Relaxed structures from a DFT study of the gas-phase reaction Ru(tmm)(CO)2 + SiH3NHSiH3 → RuH(N(SiH3)2)(tmm)(CO)2; second reactant: a molecular model of an imide bridge, surface modeled: silicon nitride, tmm: trimethylenemethane

They can include metastable forms and fragments. Learned potentials proposed many of the starting structures.

A free molecule (6 C, 13 H, 1 N, 2 O, 1 Ru and 2 Si atoms, triplet), relaxed in ωB97X-D3(BJ):
25
pbc="F F F"
Ru 0.291 0.492 0.449
C -1.83 -0.55 0.528
H -2.491 0.316 0.471
H -2.047 -1.368 -0.164
C -1.093 -0.819 1.707
C -0.573 0.314 2.453
H -1.259 1.142 2.657
H 0.075 0.077 3.302
C -0.679 -2.161 2.01
H -0.969 -2.991 1.361
H -0.058 -2.366 2.885
C 1.659 -0.809 0.895
O 2.491 -1.477 1.29
C -0.705 2.17 0.38
O -1.238 3.167 0.491
H 1.355 1.444 1.161
Si 1.775 -0.726 -2.15
H 1.881 -0.658 -3.634
H 3.14 -0.55 -1.58
H 1.337 -2.106 -1.784
N 0.688 0.456 -1.545
Si -0.218 1.499 -2.561
H 0.092 2.931 -2.284
H 0.059 1.235 -4
H -1.686 1.337 -2.338

The reactants' complex (6 C, 13 H, 1 N, 2 O, 1 Ru and 2 Si atoms, singlet), relaxed in ωB97X-D3(BJ):
25
pbc="F F F"
Ru -0.987 -0.539 0.271
C -1.515 -1.273 -1.732
H -2.552 -1.607 -1.83
H -0.767 -1.92 -2.197
C -1.253 0.134 -1.651
C -2.198 0.898 -0.889
H -1.975 1.949 -0.69
H -3.26 0.649 -0.975
C 0.128 0.443 -1.362
H 0.403 1.496 -1.256
H 0.889 -0.183 -1.837
C 0.284 -1.891 0.741
O 1.031 -2.72 0.984
C -2.49 -1.404 1.114
O -3.4 -1.904 1.584
Si 3.105 0.334 0.082
H 3.022 1.357 -0.994
H 4.483 0.332 0.641
H 2.848 -0.99 -0.54
N 2.037 0.686 1.392
H 2.509 0.789 2.281
Si 0.379 1.169 1.468
H 0.228 1.496 2.918
H 0.084 2.436 0.756
H -1.033 0.265 1.721
